Relaxed structures from a DFT study of H at the Σ5 (001) twist grain boundary in fcc Ir

They can include metastable forms and reference structures, such as a clean host or a free molecule. Learned potentials proposed many of the starting structures, and made any amorphous part.

A periodic cell (1 H and 139 Ir atoms), relaxed in r2SCAN with the first 20 atoms held:
140
Lattice="6.0794 6.0794 0 -6.0794 6.0794 0 -1.2228 -2.4329 27.4378" pbc="T T T"
Ir -0.001 0.001 0.864
Ir -0.001 6.08 0.864
Ir -1.23 2.445 1.172
Ir 1.23 3.635 1.172
Ir -2.444 4.85 1.172
Ir 3.635 4.849 1.172
Ir -3.634 7.31 1.171
Ir 2.445 7.31 1.171
Ir -1.23 8.524 1.172
Ir 1.23 9.714 1.172
Ir -1.815 -0.624 26.271
Ir -0.621 1.839 26.271
Ir -3.026 3.052 26.274
Ir 3.053 3.052 26.274
Ir -5.492 4.243 26.271
Ir 0.587 4.243 26.271
Ir -1.815 5.455 26.271
Ir -0.621 7.919 26.271
Ir -4.259 6.686 26.572
Ir 1.82 6.686 26.572
Ir 0.605 1.813 3.005
Ir -3.041 3.042 3.045
Ir 3.038 3.042 3.046
Ir -0.607 4.27 3.006
Ir -4.268 5.475 3.006
Ir 1.812 5.474 3.007
Ir -1.813 6.688 3.007
Ir 4.267 6.688 3.006
Ir 0.605 7.892 3.005
Ir -0.606 10.349 3.006
Ir -0.003 0.002 4.949
Ir -1.206 2.438 4.948
Ir 1.201 3.65 4.948
Ir -2.438 4.879 4.947
Ir 3.643 4.879 4.949
Ir -3.648 7.288 4.948
Ir 2.432 7.288 4.946
Ir -1.208 8.517 4.949
Ir 1.202 9.728 4.947
Ir -0.003 6.084 4.95
Ir 0.618 1.826 6.873
Ir -3.043 3.045 6.872
Ir 3.03 3.046 6.877
Ir -0.626 4.263 6.874
Ir -4.263 5.461 6.874
Ir 1.818 5.467 6.875
Ir -1.827 6.706 6.873
Ir 4.256 6.708 6.873
Ir 0.619 7.907 6.871
Ir -0.629 10.341 6.876
Ir -0.002 0.006 8.8
Ir -1.214 2.442 8.8
Ir 1.193 3.654 8.803
Ir -2.439 4.881 8.804
Ir 3.642 4.885 8.799
Ir -0.008 6.085 8.796
Ir -3.654 7.288 8.801
Ir 2.431 7.298 8.804
Ir -1.212 8.519 8.797
Ir 1.2 9.731 8.8
Ir -1.813 0.617 10.743
Ir 0.594 1.823 10.74
Ir 3.029 3.043 10.697
Ir -3.044 3.056 10.713
Ir -4.273 5.481 10.746
Ir 1.809 5.48 10.726
Ir -1.821 6.687 10.743
Ir 0.596 7.901 10.734
Ir -0.614 10.351 10.737
Ir -0.624 4.288 10.759
Ir -1.237 2.47 12.58
Ir -4.857 3.629 12.571
Ir 1.227 3.65 12.561
Ir 3.621 4.851 12.565
Ir -3.636 7.32 12.568
Ir 2.434 7.316 12.554
Ir -1.243 8.515 12.567
Ir -2.494 4.859 12.673
Ir -0.015 -0.001 12.836
Ir 0.002 6.092 12.881
H -1.361 5.504 13.828
Ir 3.055 3.017 14.621
Ir -3.027 3.029 14.653
Ir -0.595 1.808 14.901
Ir -5.472 4.276 14.905
Ir 0.605 4.271 14.903
Ir 4.278 5.482 14.893
Ir -4.268 6.639 14.866
Ir 1.799 6.663 14.889
Ir -0.589 7.89 14.894
Ir -2.437 1.229 16.718
Ir 1.239 2.413 16.703
Ir -1.241 3.674 16.663
Ir 2.428 4.834 16.715
Ir -3.613 4.856 16.685
Ir -0.039 6.059 16.722
Ir -2.416 7.271 16.685
Ir 1.237 8.504 16.706
Ir -1.221 9.717 16.713
Ir 0.007 0.007 16.764
Ir -3.04 3.038 18.639
Ir 3.037 3.033 18.638
Ir -5.467 4.237 18.641
Ir 0.598 4.237 18.639
Ir -1.833 5.467 18.623
Ir 1.827 6.681 18.645
Ir -0.607 7.9 18.64
Ir -1.839 -0.611 18.654
Ir -0.602 1.825 18.652
Ir -4.235 6.677 18.652
Ir -0.001 0.003 20.568
Ir -2.442 1.217 20.562
Ir -4.872 2.417 20.573
Ir 1.209 2.421 20.577
Ir -1.22 3.649 20.561
Ir 2.436 4.846 20.562
Ir -3.646 4.861 20.569
Ir 0.001 6.063 20.574
Ir -2.425 7.299 20.568
Ir -1.203 9.732 20.556
Ir -1.824 -0.602 22.491
Ir -0.615 1.812 22.497
Ir -3.054 3.038 22.487
Ir 3.03 3.038 22.49
Ir 0.619 4.247 22.495
Ir -5.461 4.251 22.494
Ir -1.822 5.478 22.495
Ir -4.256 6.686 22.5
Ir 1.823 6.682 22.5
Ir -0.61 7.891 22.494
Ir 0.008 0 24.439
Ir -2.448 1.212 24.437
Ir -4.863 2.421 24.441
Ir 1.216 2.42 24.441
Ir -1.223 3.643 24.395
Ir -3.651 4.873 24.433
Ir 2.431 4.87 24.434
Ir 0.009 6.076 24.438
Ir -2.443 7.294 24.435
Ir -1.217 9.725 24.394

A slab (1 H and 140 Ir atoms), relaxed in r2SCAN with the first 20 atoms held:
141
Lattice="6.0794 6.0794 0 -6.0794 6.0794 0 0 0 38.07" pbc="T T F"
Ir -0.622 1.843 17.868
Ir -3.026 3.053 17.868
Ir 3.053 3.053 17.868
Ir 0.588 4.247 17.868
Ir -1.816 5.457 17.868
Ir 4.263 5.458 17.868
Ir -0.622 7.922 17.868
Ir 0.588 10.327 17.868
Ir -4.258 6.689 18.172
Ir 1.821 6.69 18.172
Ir -1.219 3.65 19.899
Ir -1.219 9.73 19.899
Ir 0.013 1.208 20.204
Ir 2.418 2.418 20.204
Ir -4.856 4.882 20.204
Ir 1.223 4.883 20.204
Ir -2.451 6.092 20.204
Ir 3.628 6.093 20.204
Ir 0.013 7.287 20.204
Ir 2.418 8.497 20.204
Ir -0.61 1.827 6.495
Ir -3.042 3.043 6.495
Ir 3.037 3.043 6.495
Ir 0.605 4.257 6.495
Ir -1.827 5.473 6.495
Ir 4.253 5.473 6.495
Ir -4.258 6.69 6.493
Ir 1.821 6.69 6.493
Ir -0.61 7.906 6.495
Ir 0.605 10.336 6.495
Ir -0.002 0.004 8.31
Ir 1.215 2.434 8.311
Ir -1.219 3.65 8.308
Ir -3.652 4.866 8.31
Ir 2.427 4.866 8.311
Ir -0.002 6.084 8.31
Ir -2.435 7.296 8.31
Ir 3.645 7.296 8.31
Ir 1.215 8.513 8.31
Ir -1.219 9.73 8.308
Ir -0.611 1.826 10.25
Ir -3.042 3.042 10.249
Ir 3.037 3.042 10.249
Ir 0.605 4.259 10.249
Ir -1.827 5.474 10.249
Ir 4.253 5.474 10.25
Ir -0.611 7.905 10.249
Ir 0.605 10.338 10.249
Ir -4.258 6.69 10.255
Ir 1.821 6.69 10.255
Ir 1.206 2.433 12.179
Ir -1.219 3.65 12.172
Ir -3.644 4.867 12.179
Ir 2.436 4.867 12.179
Ir -0.001 6.075 12.179
Ir -2.436 7.305 12.179
Ir 3.643 7.305 12.179
Ir 1.206 8.513 12.179
Ir -1.219 9.73 12.172
Ir -0.001 12.154 12.179
Ir -0.613 1.816 14.096
Ir 3.026 3.045 14.095
Ir 0.616 4.255 14.095
Ir -1.825 5.484 14.096
Ir 4.255 5.484 14.096
Ir -4.259 6.69 14.1
Ir 1.821 6.69 14.1
Ir -0.613 7.896 14.096
Ir 3.026 9.125 14.095
Ir 0.616 10.334 14.095
Ir 1.214 2.424 16.035
Ir -1.219 3.65 15.995
Ir -3.652 4.877 16.035
Ir 2.427 4.877 16.035
Ir -6.071 6.083 16.036
Ir 0.008 6.083 16.036
Ir -2.446 7.297 16.036
Ir 3.633 7.297 16.036
Ir 1.214 8.503 16.035
Ir -1.219 9.73 15.995
Ir -1.826 1.838 22.036
Ir 0.594 3.042 22.036
Ir -3.033 4.258 22.036
Ir 3.047 4.258 22.036
Ir -0.613 5.462 22.036
Ir -1.825 7.918 22.036
Ir 0.595 9.122 22.036
Ir -0.613 11.542 22.036
Ir -4.259 6.69 22.077
Ir 1.82 6.69 22.077
Ir -0.014 1.216 23.976
Ir 2.428 2.445 23.976
Ir -1.22 3.649 23.971
Ir 1.213 4.856 23.976
Ir -2.424 6.084 23.976
Ir 3.655 6.085 23.976
Ir -0.014 7.296 23.976
Ir 2.426 8.523 23.976
Ir -1.218 9.731 23.971
Ir 1.215 10.936 23.976
Ir 0.603 3.034 25.891
Ir -3.043 4.265 25.891
Ir 3.038 4.266 25.891
Ir -0.605 5.471 25.892
Ir -4.259 6.691 25.9
Ir 1.821 6.689 25.9
Ir -1.833 7.909 25.892
Ir 4.245 7.907 25.892
Ir 0.604 9.116 25.891
Ir -0.604 11.553 25.892
Ir -0.004 1.219 27.825
Ir 2.426 2.432 27.819
Ir -1.219 3.649 27.818
Ir -4.869 4.869 27.821
Ir 1.215 4.868 27.819
Ir -2.432 6.082 27.817
Ir 3.645 6.081 27.825
Ir -0.006 7.298 27.817
Ir 2.43 8.511 27.821
Ir -1.22 9.731 27.818
Ir -1.824 1.829 29.763
Ir 0.604 3.045 29.766
Ir -3.044 4.26 29.752
Ir 3.037 4.255 29.767
Ir -0.61 5.473 29.755
Ir 5.466 5.472 29.763
Ir -4.261 6.689 29.765
Ir 1.823 6.691 29.765
Ir -1.829 7.907 29.755
Ir 0.605 9.12 29.752
Ir 0.003 1.22 31.603
Ir 2.431 2.433 31.577
Ir -1.224 3.669 31.576
Ir 1.21 4.867 31.576
Ir -2.435 6.085 31.573
Ir 3.638 6.08 31.603
Ir -0.004 7.295 31.573
Ir 2.418 8.528 31.573
Ir -1.214 9.711 31.576
Ir 1.223 10.932 31.573
H 4.86 6.69 32.756

A slab (1 H and 139 Ir atoms), relaxed in r2SCAN with the first 20 atoms held:
140
Lattice="6.0794 6.0794 0 -6.0794 6.0794 0 0 0 38.07" pbc="T T F"
Ir -0.622 1.843 17.868
Ir -3.026 3.053 17.868
Ir 3.053 3.053 17.868
Ir 0.588 4.247 17.868
Ir -1.816 5.457 17.868
Ir 4.263 5.458 17.868
Ir -0.622 7.922 17.868
Ir 0.588 10.327 17.868
Ir -4.258 6.689 18.172
Ir 1.821 6.69 18.172
Ir -1.219 3.65 19.899
Ir -1.219 9.73 19.899
Ir 0.013 1.208 20.204
Ir 2.418 2.418 20.204
Ir -4.856 4.882 20.204
Ir 1.223 4.883 20.204
Ir -2.451 6.092 20.204
Ir 3.628 6.093 20.204
Ir 0.013 7.287 20.204
Ir 2.418 8.497 20.204
Ir -0.611 1.827 6.495
Ir -3.043 3.043 6.495
Ir 3.037 3.043 6.495
Ir 0.605 4.257 6.495
Ir -1.827 5.473 6.495
Ir 4.252 5.473 6.496
Ir -4.259 6.69 6.494
Ir 1.821 6.69 6.494
Ir -0.611 7.906 6.495
Ir 0.605 10.336 6.495
Ir -0.003 0.004 8.31
Ir 1.215 2.434 8.311
Ir -1.219 3.65 8.308
Ir -3.653 4.866 8.311
Ir 2.427 4.866 8.311
Ir -0.003 6.084 8.31
Ir -2.435 7.296 8.31
Ir 3.645 7.296 8.31
Ir 1.215 8.513 8.311
Ir -1.219 9.73 8.308
Ir -0.611 1.826 10.25
Ir -3.043 3.042 10.249
Ir 3.037 3.042 10.249
Ir 0.605 4.259 10.249
Ir -1.827 5.475 10.25
Ir 4.253 5.474 10.25
Ir -0.611 7.905 10.25
Ir 0.605 10.338 10.249
Ir -4.259 6.69 10.255
Ir 1.821 6.69 10.255
Ir 1.206 2.433 12.179
Ir -1.219 3.65 12.172
Ir -3.644 4.867 12.18
Ir 2.435 4.867 12.179
Ir -0.002 6.075 12.18
Ir -2.436 7.305 12.179
Ir 3.643 7.305 12.18
Ir 1.206 8.513 12.18
Ir -1.219 9.73 12.172
Ir -0.001 12.154 12.18
Ir -0.613 1.816 14.096
Ir 3.026 3.045 14.095
Ir 0.616 4.255 14.095
Ir -1.825 5.484 14.096
Ir 4.254 5.484 14.096
Ir -4.259 6.69 14.1
Ir 1.821 6.69 14.101
Ir -0.613 7.896 14.096
Ir 3.026 9.125 14.096
Ir 0.616 10.335 14.096
Ir 1.214 2.424 16.035
Ir -1.219 3.65 15.995
Ir -3.652 4.877 16.036
Ir 2.427 4.876 16.035
Ir -6.072 6.083 16.036
Ir 0.008 6.083 16.036
Ir -2.446 7.297 16.036
Ir 3.633 7.297 16.036
Ir 1.214 8.504 16.036
Ir -1.219 9.73 15.995
Ir -1.823 1.837 22.037
Ir 0.594 3.043 22.031
Ir -3.033 4.257 22.037
Ir 3.045 4.259 22.037
Ir -0.614 5.463 22.035
Ir -1.826 7.917 22.037
Ir 0.594 9.121 22.032
Ir -0.615 11.54 22.036
Ir -4.26 6.69 22.076
Ir 1.822 6.692 22.077
Ir -0.014 1.212 23.977
Ir 2.422 2.445 23.975
Ir -1.215 3.65 23.97
Ir 1.216 4.859 23.975
Ir -2.425 6.084 23.972
Ir 3.654 6.085 23.978
Ir -0.015 7.298 23.976
Ir 2.429 8.524 23.974
Ir -1.223 9.73 23.969
Ir 1.214 10.933 23.974
Ir -1.822 1.826 25.896
Ir 0.603 3.036 25.89
Ir -3.04 4.266 25.889
Ir 3.027 4.27 25.896
Ir -0.605 5.476 25.889
Ir -4.26 6.686 25.897
Ir 1.822 6.705 25.902
Ir -1.837 7.904 25.889
Ir 0.604 9.113 25.891
Ir -0.605 11.539 25.896
Ir -0.002 1.22 27.816
Ir -1.218 3.659 27.819
Ir -4.856 4.863 27.819
Ir 1.208 4.861 27.81
Ir -2.434 6.08 27.844
Ir 3.644 6.084 27.832
Ir -0.012 7.299 27.822
Ir -3.647 8.505 27.817
Ir 2.429 8.516 27.818
Ir -1.222 9.73 27.802
Ir -1.822 1.832 29.738
Ir 0.604 3.042 29.735
Ir 3.032 4.252 29.724
Ir 1.819 6.698 29.738
Ir 0.601 9.126 29.737
Ir -0.605 11.546 29.725
Ir -3.03 4.3 29.788
Ir -0.652 5.492 29.787
Ir -4.217 6.676 29.787
Ir -1.842 7.859 29.789
Ir 0.027 1.193 31.547
Ir 2.418 2.488 31.549
Ir 1.195 4.886 31.547
Ir 3.644 6.063 31.544
Ir -1.243 9.704 31.547
Ir 1.145 10.947 31.55
Ir -1.194 3.612 31.574
Ir 0.044 7.309 31.55
Ir 2.437 8.535 31.58
H -2.461 3.065 32.739
